Relaxed structures: I41/amd MoB(001) on P63/mmc Ru(10-10)

6 cells of MoB(001) on 5 of Ru(10-10), with [2-10] along [2-423]; the film is strained by +2.1% and −3.1% in the plane and +0.6% along its normal. The learned potential PET-MAD placed the film on the substrate, for up to three pairs of terminations. DFT then relaxed up to 6 Å on each side of the interface, with the rest of the substrate held and the rest of the film rigid, and the same atoms of each slab alone.

The interface (36 B, 36 Mo and 50 Ru atoms), relaxed in r2SCAN+rVV10:
122
Lattice="-5.3983 4.2669 0 -2.6992 -8.5338 0 0 0 35.84" pbc="T T F"
Ru -5.397 -5.338 6.551
Ru -2.698 -5.338 6.551
Ru -5.397 -1.071 6.551
Ru -2.698 -1.071 6.551
Ru -5.397 3.196 6.551
Ru -6.746 -3.204 7.213
Ru -4.047 -3.204 7.213
Ru -1.348 -3.204 7.213
Ru -4.047 1.063 7.213
Ru -1.348 1.063 7.213
Ru -4.05 -5.335 8.736
Ru -6.749 -1.068 8.736
Ru -4.05 -1.068 8.736
Ru -1.35 -1.068 8.736
Ru -4.05 3.199 8.736
Ru -2.699 -7.469 9.506
Ru -5.399 -3.202 9.506
Ru -2.699 -3.202 9.506
Ru -5.399 1.065 9.506
Ru -2.699 1.065 9.506
Ru -5.399 -5.334 11.09
Ru -2.7 -5.334 11.09
Ru -5.399 -1.067 11.09
Ru -2.7 -1.067 11.09
Ru -5.399 3.2 11.09
Ru -6.754 -3.196 11.848
Ru -1.344 1.061 11.848
Ru -4.047 -3.199 11.856
Ru -1.35 -3.201 11.854
Ru -4.051 1.065 11.856
Ru -6.724 -5.33 13.423
Ru -4.073 -5.338 13.423
Ru -4.048 -1.067 13.444
Ru -6.756 -1.059 13.45
Ru -1.342 -1.075 13.45
Ru -2.699 -7.467 14.168
Ru -5.411 -3.201 14.152
Ru -2.728 -3.213 14.18
Ru -5.369 1.078 14.18
Ru -2.685 1.067 14.153
Ru -2.693 -1.109 15.732
Ru -5.404 -1.024 15.733
Ru -5.332 3.165 15.749
Ru -5.397 -5.334 15.797
Ru -2.764 -5.299 15.751
Ru -4.131 -3.185 16.438
Ru -6.783 -3.049 16.447
Ru -1.311 0.914 16.448
Ru -3.965 1.052 16.438
Ru -1.348 -3.2 16.473
B -5.348 -1.827 17.86
B -2.739 -0.305 17.86
B -4.008 -4.658 17.976
B -4.078 2.528 17.977
B -2.694 -7.466 18.148
B -1.344 -3.199 18.44
Mo -1.996 -5.333 18.501
Mo -0.691 -1.066 18.503
Mo -4.767 -6.701 18.655
Mo -6.019 -3.964 18.655
Mo -3.326 -2.429 18.684
Mo -4.76 0.298 18.684
Mo -2.693 -7.465 20.426
Mo -4.02 -4.619 20.434
Mo -5.385 -1.797 20.407
Mo -2.701 -0.333 20.407
Mo -4.066 2.488 20.434
Mo -1.344 -3.199 20.544
B -4.722 -6.745 21.145
B -2.016 -5.345 21.146
B -6.063 -3.919 21.145
B -0.672 -1.052 21.146
B -3.372 -2.478 21.161
B -4.714 0.348 21.162
B -5.392 -5.332 22.165
B -2.698 -3.92 22.217
B -6.744 -2.49 22.162
B -4.043 -1.065 22.163
B -1.341 0.359 22.162
B -5.388 1.79 22.217
Mo -3.367 -6.053 22.9
Mo -7.417 -4.612 22.9
Mo -4.721 -3.198 22.895
Mo -2.025 -1.754 22.913
Mo -6.06 -0.376 22.913
Mo -3.364 1.068 22.895
Mo -5.392 -5.332 24.687
Mo -2.693 -3.91 24.687
Mo -6.742 -2.487 24.687
Mo -4.043 -1.065 24.687
Mo -1.343 0.357 24.687
Mo -5.392 1.78 24.687
B -3.369 -6.045 25.399
B -7.418 -4.623 25.399
B -4.718 -3.2 25.399
B -2.019 -1.778 25.399
B -6.068 -0.356 25.399
B -3.369 1.067 25.399
B -4.718 -6.756 26.459
B -2.019 -5.334 26.459
B -6.067 -3.912 26.459
B -3.368 -2.489 26.459
B -0.669 -1.067 26.459
B -4.718 0.355 26.459
Mo -2.693 -7.468 27.1
Mo -4.042 -4.623 27.1
Mo -1.343 -3.201 27.1
Mo -5.392 -1.778 27.1
Mo -2.693 -0.356 27.1
Mo -4.042 2.489 27.1
Mo -4.714 -6.751 29.015
Mo -2.015 -5.329 29.015
Mo -6.063 -3.906 29.015
Mo -3.364 -2.484 29.015
Mo -0.665 -1.062 29.015
Mo -4.714 0.361 29.015
B -2.69 -7.46 29.342
B -4.039 -4.616 29.342
B -1.34 -3.193 29.342
B -5.389 -1.771 29.342
B -2.69 -0.349 29.342
B -4.039 2.496 29.342

The strained slab of I41/amd MoB(001) alone (36 B and 36 Mo atoms), relaxed in r2SCAN+rVV10:
72
Lattice="-5.3983 4.2669 0 -2.6992 -8.5338 0 0 0 25.6" pbc="T T F"
B -2.686 -7.463 7.189
B -4.036 -4.619 7.189
B -1.337 -3.197 7.189
B -5.385 -1.774 7.189
B -2.686 -0.352 7.189
B -4.036 2.493 7.189
Mo -4.71 -6.752 7.615
Mo -2.011 -5.33 7.615
Mo -6.06 -3.907 7.615
Mo -3.361 -2.485 7.615
Mo -0.662 -1.063 7.615
Mo -4.71 0.359 7.615
Mo -2.686 -7.464 9.462
Mo -4.036 -4.619 9.462
Mo -1.337 -3.197 9.462
Mo -5.385 -1.775 9.462
Mo -2.686 -0.352 9.461
Mo -4.036 2.492 9.462
B -4.71 -6.753 10.15
B -2.011 -5.33 10.149
B -6.06 -3.908 10.149
B -3.361 -2.486 10.149
B -0.662 -1.063 10.15
B -4.71 0.359 10.15
B -5.385 -5.33 11.195
B -2.686 -3.908 11.194
B -6.735 -2.486 11.194
B -4.036 -1.063 11.194
B -1.337 0.359 11.194
B -5.385 1.781 11.195
Mo -3.361 -6.042 11.906
Mo -7.41 -4.619 11.906
Mo -4.71 -3.197 11.906
Mo -2.011 -1.775 11.906
Mo -6.06 -0.352 11.906
Mo -3.361 1.07 11.906
Mo -5.385 -5.33 13.697
Mo -2.686 -3.908 13.697
Mo -6.735 -2.486 13.697
Mo -4.036 -1.063 13.697
Mo -1.337 0.359 13.697
Mo -5.385 1.781 13.697
B -3.362 -6.043 14.409
B -7.411 -4.621 14.409
B -4.711 -3.199 14.409
B -2.012 -1.776 14.409
B -6.061 -0.354 14.409
B -3.362 1.068 14.409
B -4.711 -6.755 15.468
B -2.012 -5.332 15.468
B -6.061 -3.91 15.468
B -3.361 -2.488 15.468
B -0.662 -1.065 15.468
B -4.711 0.357 15.468
Mo -2.686 -7.466 16.11
Mo -4.035 -4.621 16.11
Mo -1.336 -3.199 16.11
Mo -5.385 -1.777 16.11
Mo -2.686 -0.354 16.11
Mo -4.035 2.49 16.11
Mo -4.707 -6.749 18.025
Mo -2.008 -5.327 18.025
Mo -6.056 -3.905 18.025
Mo -3.357 -2.482 18.025
Mo -0.658 -1.06 18.025
Mo -4.707 0.362 18.025
B -2.683 -7.459 18.352
B -4.032 -4.614 18.352
B -1.333 -3.192 18.352
B -5.382 -1.769 18.352
B -2.683 -0.347 18.352
B -4.032 2.498 18.352
